Relaxed structures from a DFT study of interstitial Si at the C core of the basal 90° Shockley partial in SiC (P63mc)

They can include metastable forms and reference structures, such as a clean host or a free molecule. Learned potentials proposed many of the starting structures, and made any amorphous part.

The defect in the perfect supercell (C448Si449), relaxed in r2SCAN:
897
Lattice="18.6574 -20.1532 -1.5388 18.6574 20.1532 1.5388 0 0 12.3107" pbc="T T T"
Si 17.755 -17.619 0.004
C 17.764 -15.731 0.01
Si 15.989 -15.105 0.002
Si 21.336 -15.101 -0.003
C 15.99 -13.221 0.002
C 21.329 -13.214 0.004
Si 14.213 -12.591 0.001
Si 19.55 -12.59 0.002
Si 24.88 -12.591 0.002
C 14.214 -10.699 0.001
C 19.546 -10.697 0.002
C 24.877 -10.697 0.001
Si 10.66 -10.077 0
Si 15.992 -10.075 0.001
Si 21.324 -10.074 0.001
Si 26.654 -10.077 0
C 10.662 -8.19 0
C 15.992 -8.188 0.001
C 21.322 -8.186 0.001
C 26.652 -8.189 0
Si 7.11 -7.561 0
Si 12.438 -7.557 0.001
Si 17.768 -7.557 0.001
Si 23.099 -7.557 0
Si 28.428 -7.56 -0.001
C 7.114 -5.669 0
C 12.44 -5.664 0.001
C 17.769 -5.663 0
C 23.097 -5.662 0
C 28.426 -5.665 -0.002
Si 5.338 -5.047 -0.001
Si 10.663 -5.04 0
Si 15.992 -5.04 0
Si 21.321 -5.039 0
Si 26.649 -5.041 -0.001
Si 31.976 -5.05 -0.005
C 5.343 -3.163 -0.001
C 10.666 -3.152 0
C 15.993 -3.152 0
C 21.32 -3.151 0
C 26.647 -3.152 -0.001
C 31.963 -3.156 -0.01
Si 3.57 -2.53 -0.001
Si 8.889 -2.52 0
Si 14.216 -2.521 0
Si 19.544 -2.521 0
Si 24.87 -2.521 -0.001
Si 30.188 -2.525 -0.006
C 35.281 -0.687 0.033
C 3.611 -0.648 -0.004
C 8.893 -0.625 0.001
C 14.218 -0.627 0
C 19.544 -0.626 0
C 24.869 -0.626 -0.001
C 30.174 -0.628 -0.006
Si 5.362 -0.002 0.001
Si 10.668 -0.002 0
Si 15.993 -0.003 0
Si 21.32 -0.003 0
Si 26.642 -0.002 -0.001
C 15.096 -15.727 1.544
C 20.438 -15.714 1.544
Si 18.659 -15.101 1.544
C 13.323 -13.223 1.54
C 18.657 -13.217 1.542
C 23.993 -13.219 1.543
Si 16.881 -12.589 1.541
Si 22.216 -12.588 1.542
C 11.548 -10.7 1.539
C 16.88 -10.697 1.54
C 22.213 -10.695 1.541
Si 13.325 -10.075 1.54
Si 18.658 -10.074 1.54
Si 23.99 -10.075 1.54
C 7.997 -8.191 1.539
C 13.326 -8.188 1.54
C 18.657 -8.187 1.54
C 23.987 -8.187 1.539
C 29.316 -8.192 1.538
Si 9.773 -7.558 1.539
Si 15.103 -7.557 1.54
Si 20.434 -7.556 1.539
Si 25.764 -7.558 1.539
C 9.776 -5.665 1.539
C 15.104 -5.663 1.539
C 20.433 -5.662 1.539
C 25.762 -5.663 1.538
C 31.09 -5.669 1.537
Si 7.999 -5.041 1.539
Si 13.328 -5.04 1.539
Si 18.657 -5.039 1.539
Si 23.985 -5.04 1.538
Si 29.313 -5.043 1.538
C 8.002 -3.153 1.539
C 13.329 -3.152 1.539
C 18.657 -3.151 1.539
C 23.984 -3.151 1.538
C 29.308 -3.153 1.538
Si 32.831 -2.551 1.543
Si 6.226 -2.521 1.538
Si 11.553 -2.521 1.539
Si 16.88 -2.521 1.539
Si 22.207 -2.52 1.539
Si 27.531 -2.522 1.538
C 6.237 -0.625 1.543
C 11.555 -0.626 1.54
C 16.881 -0.627 1.539
C 22.207 -0.626 1.539
C 27.526 -0.627 1.539
Si 8.008 0 1.542
Si 13.33 -0.003 1.539
Si 18.656 -0.003 1.539
Si 23.982 -0.002 1.539
Si 29.297 -0.002 1.54
Si 2.694 0.085 1.461
Si 34.416 0.085 1.521
C 8.007 1.889 1.54
C 13.331 1.885 1.539
C 18.657 1.885 1.539
C 23.984 1.886 1.539
C 29.309 1.887 1.54
C 34.614 1.919 1.543
Si 9.781 2.518 1.54
Si 15.106 2.515 1.539
Si 20.433 2.516 1.539
Si 25.76 2.518 1.539
Si 31.082 2.522 1.54
C 4.462 4.435 1.541
C 9.779 4.413 1.54
C 15.106 4.41 1.539
C 20.434 4.41 1.539
C 25.763 4.412 1.539
C 31.091 4.416 1.54
Si 8.003 5.038 1.54
Si 13.329 5.033 1.539
Si 18.657 5.033 1.538
Si 23.986 5.035 1.539
Si 29.313 5.039 1.54
C 7.999 6.928 1.54
C 13.327 6.921 1.539
C 18.658 6.92 1.538
C 23.988 6.923 1.539
C 29.316 6.926 1.54
Si 16.88 7.55 1.538
Si 11.55 7.553 1.539
Si 22.211 7.553 1.538
Si 27.539 7.557 1.539
C 11.547 9.447 1.538
C 16.88 9.443 1.538
C 22.212 9.446 1.538
C 27.541 9.451 1.539
Si 13.324 10.067 1.538
Si 18.657 10.065 1.538
Si 23.988 10.072 1.538
C 13.32 11.954 1.537
C 18.657 11.952 1.536
C 23.99 11.959 1.538
Si 15.097 12.576 1.533
Si 20.437 12.581 1.538
C 15.092 14.465 1.528
C 20.44 14.472 1.538
Si 18.658 15.076 1.521
C 18.66 16.953 1.49
Si 16.813 17.524 1.544
C 18.67 -18.224 1.557
Si 20.472 -17.595 1.552
C 32.75 -0.64 1.564
C 2.711 1.956 1.576
Si 4.476 2.546 1.552
Si 18.739 -20.055 1.692
C 0.93 -0.641 1.661
Si 17.82 19.133 2.862
C 35.554 -0.602 3.014
Si 17.766 -17.606 3.101
C 17.767 -15.724 3.086
Si 15.988 -15.104 3.084
Si 21.33 -15.104 3.083
C 15.991 -13.22 3.08
C 21.326 -13.218 3.082
Si 14.213 -12.591 3.08
Si 19.549 -12.589 3.081
Si 24.88 -12.592 3.08
C 14.214 -10.699 3.079
C 19.547 -10.696 3.08
C 24.878 -10.698 3.079
Si 10.66 -10.077 3.078
Si 15.992 -10.075 3.079
Si 21.324 -10.073 3.079
Si 26.654 -10.078 3.078
C 10.662 -8.189 3.078
C 15.992 -8.187 3.079
C 21.322 -8.186 3.079
C 26.651 -8.189 3.078
Si 7.108 -7.559 3.078
Si 12.438 -7.558 3.079
Si 17.768 -7.556 3.079
Si 23.099 -7.556 3.078
Si 28.428 -7.561 3.077
C 7.11 -5.664 3.078
C 12.44 -5.664 3.078
C 17.768 -5.663 3.078
C 23.097 -5.662 3.077
C 28.425 -5.666 3.077
Si 31.975 -5.052 3.08
Si 5.333 -5.039 3.076
Si 10.663 -5.04 3.078
Si 15.992 -5.039 3.078
Si 21.321 -5.039 3.078
Si 26.649 -5.041 3.077
C 10.665 -3.152 3.078
C 15.993 -3.152 3.078
C 21.32 -3.151 3.078
C 26.646 -3.152 3.078
C 31.96 -3.16 3.086
C 5.333 -3.15 3.075
Si 3.557 -2.506 3.069
Si 8.889 -2.52 3.078
Si 14.217 -2.521 3.078
Si 19.544 -2.521 3.078
Si 24.87 -2.521 3.078
Si 30.187 -2.525 3.084
C 3.556 -0.608 3.056
C 8.894 -0.626 3.08
C 14.218 -0.627 3.078
C 19.544 -0.626 3.078
C 24.868 -0.626 3.078
C 30.166 -0.628 3.092
Si 5.339 0.002 3.075
Si 10.668 -0.002 3.079
Si 15.993 -0.003 3.078
Si 21.319 -0.003 3.078
Si 26.642 -0.002 3.079
Si 31.922 0.003 3.103
C 5.352 1.893 3.084
C 10.668 1.886 3.079
C 15.994 1.885 3.078
C 21.321 1.886 3.078
C 26.647 1.886 3.078
C 31.965 1.892 3.085
Si 7.123 2.52 3.082
Si 12.443 2.516 3.078
Si 17.77 2.516 3.078
Si 23.096 2.517 3.078
Si 28.421 2.519 3.08
Si 33.735 2.543 3.092
C 7.117 4.416 3.08
C 12.442 4.41 3.078
C 17.77 4.409 3.078
C 23.099 4.411 3.078
C 28.427 4.413 3.079
Si 5.342 5.047 3.081
Si 10.666 5.035 3.079
Si 15.993 5.032 3.078
Si 21.322 5.034 3.078
Si 26.649 5.037 3.078
Si 31.975 5.045 3.08
C 10.663 6.923 3.078
C 15.992 6.92 3.077
C 21.323 6.921 3.077
C 26.652 6.925 3.078
Si 8.887 7.557 3.079
Si 14.215 7.551 3.077
Si 19.546 7.551 3.077
Si 24.875 7.555 3.078
Si 30.203 7.56 3.079
C 14.213 9.444 3.077
C 19.546 9.444 3.077
C 24.876 9.449 3.078
C 8.884 9.451 3.078
Si 10.66 10.072 3.078
Si 15.991 10.065 3.077
Si 21.324 10.066 3.077
Si 26.653 10.074 3.078
C 15.988 11.952 3.077
C 21.326 11.952 3.077
Si 12.435 12.588 3.076
Si 17.767 12.579 3.076
Si 23.102 12.588 3.077
C 17.764 14.473 3.076
C 23.106 14.48 3.077
Si 15.966 15.062 3.082
Si 21.331 15.097 3.076
C 15.917 16.923 3.082
C 21.331 16.985 3.074
Si 19.527 17.528 3.093
Si 16.907 17.581 4.549
C 18.659 -18.26 4.626
Si 20.444 -17.63 4.625
C 15.1 -15.734 4.62
C 20.437 -15.734 4.62
Si 18.662 -15.107 4.625
C 13.325 -13.224 4.618
C 18.659 -13.221 4.62
C 23.991 -13.224 4.618
Si 16.882 -12.591 4.62
Si 22.215 -12.59 4.62
C 11.549 -10.701 4.617
C 16.881 -10.698 4.618
C 22.213 -10.697 4.618
Si 13.326 -10.076 4.618
Si 18.658 -10.074 4.618
Si 23.989 -10.075 4.618
C 7.997 -8.19 4.617
C 13.327 -8.188 4.617
C 18.657 -8.187 4.617
C 23.987 -8.187 4.617
C 29.315 -8.193 4.616
Si 9.773 -7.558 4.617
Si 15.103 -7.557 4.617
Si 20.433 -7.556 4.617
Si 25.763 -7.558 4.616
C 9.775 -5.664 4.617
C 15.104 -5.663 4.617
C 20.433 -5.662 4.617
C 25.761 -5.664 4.616
C 31.087 -5.67 4.617
Si 7.998 -5.039 4.617
Si 13.328 -5.04 4.617
Si 18.656 -5.039 4.617
Si 23.985 -5.04 4.616
Si 29.311 -5.044 4.617
C 8 -3.151 4.616
C 13.329 -3.152 4.617
C 18.656 -3.151 4.617
C 23.983 -3.151 4.616
C 29.305 -3.155 4.62
Si 6.222 -2.518 4.615
Si 11.553 -2.521 4.617
Si 16.88 -2.521 4.617
Si 22.207 -2.52 4.617
Si 27.53 -2.522 4.619
Si 32.875 -2.53 4.608
C 6.227 -0.623 4.616
C 11.556 -0.627 4.617
C 16.881 -0.627 4.617
C 22.206 -0.626 4.617
C 27.524 -0.626 4.622
C 32.875 -0.624 4.604
Si 2.702 0.005 4.616
Si 8.004 -0.001 4.617
Si 13.331 -0.003 4.617
Si 18.656 -0.003 4.617
Si 23.981 -0.002 4.617
Si 29.294 -0.001 4.626
Si 34.637 0.029 4.619
C 2.674 1.894 4.626
C 8.008 1.888 4.62
C 13.332 1.885 4.617
C 18.658 1.885 4.616
C 23.983 1.886 4.617
C 29.307 1.888 4.621
C 34.646 1.906 4.616
Si 4.456 2.524 4.619
Si 9.782 2.518 4.619
Si 15.107 2.516 4.617
Si 20.433 2.516 4.616
Si 25.759 2.518 4.617
Si 31.08 2.525 4.624
C 4.448 4.42 4.618
C 9.779 4.413 4.618
C 15.106 4.41 4.617
C 20.434 4.41 4.616
C 25.762 4.412 4.617
C 31.09 4.417 4.62
Si 8.002 5.038 4.619
Si 13.329 5.033 4.617
Si 18.658 5.033 4.616
Si 23.986 5.035 4.617
Si 29.312 5.04 4.618
C 7.999 6.927 4.618
C 13.327 6.921 4.616
C 18.658 6.92 4.616
C 23.987 6.923 4.617
C 29.316 6.927 4.617
Si 16.881 7.55 4.616
Si 11.55 7.553 4.617
Si 22.211 7.553 4.617
Si 27.539 7.557 4.617
C 11.548 9.447 4.616
C 16.88 9.443 4.616
C 22.212 9.446 4.617
C 27.541 9.451 4.617
Si 13.324 10.066 4.616
Si 18.657 10.066 4.616
Si 23.988 10.072 4.617
C 13.321 11.953 4.616
C 18.657 11.953 4.617
C 23.99 11.96 4.617
Si 15.098 12.575 4.621
Si 20.438 12.581 4.616
C 15.09 14.461 4.626
C 20.442 14.471 4.616
Si 18.661 15.071 4.629
C 0.915 -0.636 4.672
C 18.68 16.942 4.66
C 31.98 -3.153 6.149
C 35.54 -0.624 6.137
C 15.996 16.999 6.134
Si 17.771 -17.63 6.169
C 17.769 -15.736 6.161
Si 15.992 -15.111 6.159
Si 21.328 -15.11 6.16
C 15.992 -13.224 6.158
C 21.326 -13.221 6.157
Si 14.214 -12.593 6.157
Si 19.549 -12.59 6.159
Si 24.88 -12.593 6.156
C 14.215 -10.7 6.156
C 19.547 -10.697 6.157
C 24.877 -10.699 6.156
Si 10.66 -10.077 6.156
Si 15.992 -10.075 6.157
Si 21.324 -10.074 6.157
Si 26.654 -10.078 6.155
C 10.662 -8.189 6.156
C 15.992 -8.187 6.156
C 21.322 -8.186 6.156
C 26.651 -8.19 6.155
Si 7.108 -7.559 6.156
Si 12.438 -7.558 6.156
Si 17.769 -7.556 6.156
Si 23.098 -7.557 6.156
Si 28.427 -7.561 6.155
C 7.11 -5.664 6.156
C 12.44 -5.664 6.156
C 17.769 -5.663 6.156
C 23.097 -5.662 6.155
C 28.423 -5.667 6.155
Si 5.333 -5.04 6.155
Si 10.663 -5.04 6.156
Si 15.992 -5.039 6.156
Si 21.32 -5.039 6.155
Si 26.647 -5.041 6.155
Si 31.98 -5.045 6.152
C 5.337 -3.151 6.156
C 10.665 -3.152 6.155
C 15.993 -3.152 6.156
C 21.32 -3.151 6.155
C 26.644 -3.153 6.156
Si 3.563 -2.519 6.157
Si 8.889 -2.52 6.155
Si 14.217 -2.521 6.156
Si 19.544 -2.521 6.155
Si 24.869 -2.521 6.156
Si 30.201 -2.523 6.152
C 3.567 -0.623 6.16
C 8.894 -0.626 6.154
C 14.218 -0.627 6.155
C 19.544 -0.626 6.155
C 24.866 -0.626 6.157
C 30.202 -0.626 6.152
Si 0.007 0.004 6.191
Si 5.345 0 6.158
Si 10.669 -0.002 6.155
Si 15.993 -0.003 6.156
Si 21.319 -0.003 6.155
Si 26.639 -0.002 6.157
Si 31.98 -0.001 6.156
C 5.34 1.89 6.158
C 10.67 1.886 6.156
C 15.994 1.885 6.155
C 21.32 1.886 6.155
C 26.645 1.887 6.157
C 31.979 1.889 6.156
Si 7.117 2.519 6.157
Si 12.444 2.516 6.156
Si 17.77 2.515 6.155
Si 23.096 2.517 6.155
Si 28.42 2.521 6.158
Si 33.754 2.527 6.164
C 7.113 4.415 6.157
C 12.443 4.411 6.156
C 17.77 4.409 6.155
C 23.098 4.411 6.155
C 28.425 4.414 6.157
Si 5.336 5.04 6.158
Si 10.666 5.035 6.156
Si 15.993 5.032 6.155
Si 21.322 5.034 6.155
Si 26.649 5.038 6.156
Si 31.979 5.042 6.158
C 10.664 6.924 6.156
C 15.993 6.92 6.155
C 21.323 6.922 6.155
C 26.651 6.925 6.156
Si 8.887 7.556 6.156
Si 14.215 7.551 6.155
Si 19.546 7.551 6.155
Si 24.875 7.556 6.156
Si 30.205 7.559 6.157
C 14.214 9.444 6.155
C 19.547 9.445 6.155
C 24.877 9.449 6.156
C 8.884 9.451 6.156
Si 10.661 10.072 6.155
Si 15.991 10.063 6.156
Si 21.323 10.069 6.156
Si 26.653 10.075 6.156
C 15.99 11.948 6.157
C 21.325 11.957 6.156
Si 12.434 12.588 6.155
Si 17.765 12.578 6.158
Si 23.101 12.593 6.155
C 17.762 14.468 6.161
C 23.103 14.488 6.155
Si 15.988 15.104 6.151
Si 21.327 15.111 6.153
C 21.335 17.004 6.156
Si 19.557 17.607 6.172
C 18.662 -18.264 7.709
Si 20.45 -17.623 7.696
C 15.1 -15.737 7.695
C 20.436 -15.729 7.697
Si 18.661 -15.107 7.698
C 13.325 -13.226 7.695
C 18.659 -13.22 7.696
C 23.993 -13.222 7.694
Si 16.882 -12.591 7.696
Si 22.216 -12.59 7.695
C 11.549 -10.701 7.695
C 16.88 -10.698 7.695
C 22.213 -10.696 7.694
Si 13.326 -10.076 7.695
Si 18.658 -10.075 7.696
Si 23.989 -10.075 7.694
C 7.997 -8.19 7.694
C 13.327 -8.189 7.695
C 18.657 -8.187 7.695
C 23.987 -8.187 7.694
C 29.316 -8.192 7.693
Si 9.773 -7.558 7.694
Si 15.103 -7.557 7.695
Si 20.433 -7.556 7.695
Si 25.763 -7.558 7.694
C 9.775 -5.664 7.694
C 15.104 -5.663 7.695
C 20.433 -5.662 7.694
C 25.76 -5.664 7.694
C 31.089 -5.668 7.689
Si 7.999 -5.04 7.694
Si 13.328 -5.04 7.694
Si 18.656 -5.039 7.695
Si 23.984 -5.04 7.694
Si 29.312 -5.043 7.691
C 8.003 -3.152 7.694
C 13.329 -3.152 7.694
C 18.656 -3.151 7.694
C 23.982 -3.152 7.694
C 29.31 -3.153 7.69
Si 6.227 -2.519 7.694
Si 11.553 -2.521 7.694
Si 16.88 -2.521 7.695
Si 22.206 -2.521 7.694
Si 27.533 -2.522 7.692
Si 32.867 -2.526 7.689
C 0.891 -0.626 7.711
C 6.236 -0.625 7.692
C 11.556 -0.627 7.694
C 16.881 -0.627 7.694
C 22.205 -0.626 7.694
C 27.533 -0.626 7.692
C 32.867 -0.628 7.691
Si 2.678 0 7.705
Si 8.008 -0.001 7.693
Si 13.331 -0.003 7.694
Si 18.656 -0.003 7.694
Si 23.98 -0.002 7.694
Si 29.308 -0.002 7.691
Si 34.643 -0.002 7.694
C 2.671 1.89 7.695
C 8.008 1.888 7.693
C 13.332 1.885 7.694
C 18.657 1.885 7.694
C 23.983 1.886 7.694
C 29.311 1.888 7.693
C 34.648 1.888 7.695
Si 4.452 2.52 7.698
Si 9.782 2.518 7.694
Si 15.107 2.515 7.694
Si 20.433 2.516 7.694
Si 25.758 2.519 7.694
Si 31.087 2.52 7.694
C 4.447 4.417 7.697
C 9.779 4.413 7.694
C 15.106 4.41 7.694
C 20.434 4.41 7.694
C 25.762 4.413 7.695
C 31.091 4.415 7.695
Si 8.002 5.038 7.695
Si 13.329 5.033 7.694
Si 18.658 5.033 7.694
Si 23.985 5.036 7.694
Si 29.314 5.039 7.695
C 7.999 6.927 7.694
C 13.328 6.921 7.694
C 18.658 6.92 7.694
C 23.987 6.924 7.694
C 29.317 6.926 7.695
Si 16.881 7.55 7.694
Si 11.551 7.554 7.694
Si 22.21 7.553 7.694
Si 27.54 7.557 7.695
C 11.549 9.449 7.694
C 16.881 9.442 7.694
C 22.212 9.447 7.694
C 27.541 9.451 7.694
Si 13.326 10.069 7.693
Si 18.658 10.067 7.694
Si 23.988 10.074 7.694
C 13.324 11.958 7.693
C 18.659 11.954 7.694
C 23.989 11.962 7.694
Si 15.101 12.587 7.692
Si 20.435 12.59 7.693
C 15.099 14.483 7.69
C 20.435 14.487 7.693
Si 18.655 15.104 7.694
C 18.656 16.997 7.7
Si 16.878 17.624 7.678
Si 17.759 -17.618 9.235
C 17.767 -15.727 9.233
Si 15.992 -15.106 9.232
Si 21.333 -15.106 9.237
C 15.991 -13.221 9.234
C 21.328 -13.217 9.232
Si 14.214 -12.592 9.234
Si 19.55 -12.592 9.236
Si 24.881 -12.592 9.233
C 14.214 -10.699 9.234
C 19.546 -10.698 9.235
C 24.878 -10.698 9.233
Si 10.66 -10.077 9.233
Si 15.992 -10.075 9.234
Si 21.324 -10.075 9.234
Si 26.654 -10.078 9.233
C 10.662 -8.19 9.233
C 15.992 -8.188 9.234
C 21.322 -8.186 9.233
C 26.651 -8.189 9.232
Si 7.108 -7.559 9.233
Si 12.438 -7.558 9.233
Si 17.768 -7.557 9.234
Si 23.098 -7.557 9.233
Si 28.427 -7.561 9.232
C 7.111 -5.665 9.233
C 12.44 -5.664 9.233
C 17.769 -5.663 9.233
C 23.097 -5.663 9.233
C 28.425 -5.666 9.23
Si 5.334 -5.04 9.233
Si 10.664 -5.04 9.233
Si 15.992 -5.04 9.233
Si 21.32 -5.039 9.233
Si 26.649 -5.041 9.231
Si 31.977 -5.047 9.226
C 5.339 -3.153 9.232
C 10.666 -3.152 9.233
C 15.993 -3.152 9.233
C 21.32 -3.151 9.233
C 26.646 -3.152 9.23
C 31.971 -3.156 9.224
Si 3.565 -2.513 9.234
Si 8.891 -2.52 9.233
Si 14.217 -2.521 9.233
Si 19.544 -2.521 9.233
Si 24.87 -2.521 9.232
Si 30.196 -2.523 9.227
C 3.581 -0.62 9.23
C 8.896 -0.626 9.232
C 14.218 -0.627 9.233
C 19.544 -0.626 9.233
C 24.869 -0.626 9.231
C 30.192 -0.627 9.227
C 35.532 -0.629 9.244
Si 5.349 0 9.23
Si 10.669 -0.002 9.233
Si 15.993 -0.003 9.233
Si 21.319 -0.003 9.233
Si 26.643 -0.002 9.23
Si 31.966 -0.003 9.225
C 5.351 1.89 9.23
C 10.669 1.886 9.233
C 15.994 1.885 9.233
C 21.32 1.885 9.233
C 26.647 1.887 9.232
C 31.975 1.888 9.23
Si 7.122 2.519 9.231
Si 12.444 2.516 9.233
Si 17.77 2.515 9.233
Si 23.096 2.517 9.233
Si 28.422 2.519 9.232
Si 33.753 2.522 9.23
C 7.116 4.415 9.233
C 12.442 4.411 9.233
C 17.77 4.409 9.233
C 23.098 4.411 9.233
C 28.426 4.413 9.233
Si 5.34 5.043 9.234
Si 10.666 5.035 9.233
Si 15.993 5.032 9.233
Si 21.322 5.034 9.233
Si 26.649 5.037 9.233
Si 31.98 5.04 9.233
C 10.663 6.924 9.233
C 15.992 6.92 9.233
C 21.323 6.922 9.233
C 26.652 6.925 9.233
Si 8.887 7.557 9.233
Si 14.216 7.551 9.233
Si 19.546 7.551 9.233
Si 24.875 7.556 9.233
Si 30.205 7.558 9.234
C 14.215 9.445 9.232
C 19.547 9.444 9.232
C 24.877 9.45 9.233
C 8.884 9.451 9.233
Si 10.661 10.072 9.232
Si 15.992 10.066 9.231
Si 21.323 10.071 9.232
Si 26.653 10.075 9.233
C 15.991 11.954 9.23
C 21.323 11.96 9.232
Si 12.435 12.59 9.23
Si 17.767 12.586 9.231
Si 23.1 12.594 9.233
C 17.765 14.48 9.23
C 23.101 14.489 9.233
Si 15.988 15.107 9.227
Si 21.324 15.114 9.233
C 15.989 17 9.223
C 21.326 17.004 9.234
Si 19.546 17.628 9.237
C 0.926 -0.666 10.72
C 2.703 1.92 10.746
C 18.646 -18.163 10.781
Si 20.484 -17.636 10.778
C 15.098 -15.727 10.771
C 20.455 -15.72 10.774
Si 18.671 -15.116 10.775
C 13.324 -13.223 10.773
C 18.659 -13.224 10.775
C 23.994 -13.217 10.772
Si 16.883 -12.592 10.773
Si 22.216 -12.589 10.773
C 11.549 -10.701 10.772
C 16.881 -10.699 10.773
C 22.213 -10.695 10.773
Si 13.325 -10.076 10.773
Si 18.658 -10.075 10.773
Si 23.989 -10.075 10.772
C 7.997 -8.192 10.771
C 13.326 -8.188 10.773
C 18.657 -8.187 10.773
C 23.987 -8.187 10.772
C 29.315 -8.192 10.771
Si 9.774 -7.559 10.772
Si 15.103 -7.557 10.773
Si 20.434 -7.556 10.773
Si 25.763 -7.558 10.771
C 9.776 -5.665 10.772
C 15.104 -5.663 10.772
C 20.433 -5.662 10.772
C 25.762 -5.663 10.771
C 31.088 -5.669 10.767
Si 8 -5.041 10.772
Si 13.328 -5.04 10.772
Si 18.656 -5.039 10.772
Si 23.985 -5.04 10.771
Si 29.312 -5.044 10.768
C 8.003 -3.153 10.771
C 13.329 -3.152 10.772
C 18.656 -3.151 10.772
C 23.984 -3.151 10.771
C 29.307 -3.154 10.766
Si 6.227 -2.521 10.772
Si 11.553 -2.521 10.772
Si 16.88 -2.521 10.772
Si 22.207 -2.521 10.772
Si 27.531 -2.522 10.768
Si 32.855 -2.528 10.762
C 6.238 -0.625 10.768
C 11.555 -0.626 10.772
C 16.881 -0.627 10.772
C 22.207 -0.626 10.772
C 27.527 -0.627 10.768
C 32.844 -0.627 10.762
Si 2.705 0.022 10.793
Si 8.009 -0.001 10.77
Si 13.33 -0.003 10.772
Si 18.656 -0.003 10.772
Si 23.982 -0.002 10.771
Si 29.298 -0.002 10.764
Si 34.618 0.013 10.761
C 8.008 1.889 10.772
C 13.331 1.885 10.772
C 18.657 1.885 10.772
C 23.984 1.886 10.772
C 29.309 1.887 10.77
C 34.64 1.896 10.771
Si 4.466 2.534 10.764
Si 9.781 2.518 10.772
Si 15.106 2.515 10.772
Si 20.433 2.516 10.772
Si 25.759 2.518 10.771
Si 31.083 2.521 10.768
C 4.457 4.427 10.774
C 9.779 4.413 10.772
C 15.106 4.41 10.772
C 20.434 4.41 10.772
C 25.762 4.412 10.772
C 31.091 4.415 10.772
Si 8.003 5.038 10.772
Si 13.329 5.033 10.772
Si 18.657 5.033 10.772
Si 23.986 5.035 10.772
Si 29.314 5.038 10.772
C 7.999 6.927 10.772
C 13.327 6.921 10.771
C 18.658 6.92 10.771
C 23.987 6.923 10.772
C 29.317 6.926 10.772
Si 16.881 7.55 10.771
Si 11.551 7.553 10.772
Si 22.211 7.553 10.771
Si 27.54 7.557 10.772
C 11.548 9.448 10.771
C 16.881 9.443 10.77
C 22.212 9.447 10.771
C 27.541 9.45 10.772
Si 13.325 10.068 10.771
Si 18.658 10.067 10.77
Si 23.988 10.073 10.771
C 13.322 11.956 10.769
C 18.658 11.954 10.769
C 23.989 11.961 10.771
Si 15.099 12.581 10.765
Si 20.434 12.589 10.771
C 15.093 14.473 10.759
C 20.433 14.485 10.771
Si 18.653 15.102 10.768
C 18.652 16.989 10.763
Si 16.876 17.621 10.77
Si 18.656 20.149 10.785
Si 31.936 -0.004 12.293
Si 0.713 0.307 12.26
C 5.345 1.893 12.313
C 10.668 1.886 12.311
C 15.994 1.885 12.311
C 21.321 1.885 12.311
C 26.647 1.886 12.31
C 31.97 1.888 12.309
Si 7.12 2.521 12.311
Si 12.443 2.516 12.311
Si 17.769 2.515 12.311
Si 23.096 2.517 12.311
Si 28.422 2.519 12.31
Si 33.742 2.541 12.296
C 7.118 4.417 12.311
C 12.442 4.411 12.311
C 17.77 4.409 12.31
C 23.099 4.411 12.311
C 28.427 4.413 12.311
Si 5.344 5.05 12.311
Si 10.666 5.035 12.311
Si 15.993 5.033 12.31
Si 21.322 5.034 12.31
Si 26.65 5.037 12.311
Si 31.977 5.044 12.311
C 10.663 6.924 12.311
C 15.992 6.92 12.31
C 21.323 6.922 12.31
C 26.652 6.925 12.311
Si 8.886 7.557 12.311
Si 14.215 7.55 12.31
Si 19.546 7.551 12.31
Si 24.875 7.555 12.31
Si 30.204 7.559 12.311
C 14.213 9.444 12.309
C 19.546 9.444 12.309
C 24.877 9.449 12.31
C 8.884 9.451 12.311
Si 10.66 10.072 12.31
Si 15.99 10.063 12.308
Si 21.323 10.069 12.309
Si 26.653 10.074 12.31
C 15.988 11.948 12.306
C 21.324 11.956 12.309
Si 12.434 12.588 12.308
Si 17.764 12.577 12.306
Si 23.101 12.591 12.31
C 17.757 14.466 12.3
C 23.104 14.484 12.309
Si 15.978 15.083 12.296
Si 21.327 15.108 12.31
C 15.963 16.966 12.283
C 21.334 16.995 12.308
Si 19.552 17.605 12.296
